Relaxed structures from a DFT study of a 5-layer stack of BN in Ab Bc Ab Ba Ab stacking; sites lettered from the bottom, anions in capitals

They can include metastable forms, forms that only their symmetry keeps from distorting, and reference structures, such as a clean host or a free molecule. Many lattices were held, and may come from another functional.

A free-standing sheet (5 B and 5 N atoms), relaxed in r2SCAN+rVV10:
10
Lattice="2.1632 -1.2489 0 2.1632 1.2489 0 0 0 27" pbc="T T F"
N 0 0 6.957
B 1.442 0 6.958
N 1.442 0 10.234
B 2.884 0 10.234
N 0 0 13.495
B 1.442 0 13.495
B 0 0 16.764
N 1.442 0 16.764
B 1.442 0 20.048
N 0 0 20.05

A free-standing sheet (5 B and 5 N atoms), relaxed in rev-vdW-DF2:
10
Lattice="2.1726 -1.2544 0 2.1726 1.2544 0 0 0 27" pbc="T T F"
N 0 0 6.962
B 1.448 0 6.964
N 1.448 0 10.234
B 2.897 0 10.234
N 0 0 13.492
B 1.448 0 13.492
B 0 0 16.763
N 1.448 0 16.763
N 0 0 20.048
B 1.448 0 20.047

A free-standing sheet (5 B and 5 N atoms), relaxed in optB86b-vdW:
10
Lattice="2.1739 -1.2551 0 2.1739 1.2551 0 0 0 27" pbc="T T F"
N 0 0 6.988
B 1.449 0 6.989
N 1.449 0 10.246
B 2.899 0 10.246
N 0 0 13.492
B 1.449 0 13.492
B 0 0 16.751
N 1.449 0 16.751
N 0 0 20.022
B 1.449 0 20.021

A free-standing sheet (5 B and 5 N atoms), relaxed in LDA:
10
Lattice="2.156 -1.2447 0 2.156 1.2447 0 0 0 27" pbc="T T F"
N 0 0 7.033
B 1.437 0 7.036
N 1.437 0 10.261
B 2.875 0 10.261
N 0 0 13.488
B 1.437 0 13.488
B 0 0 16.735
N 1.437 0 16.735
N 0 0 19.983
B 1.437 0 19.981
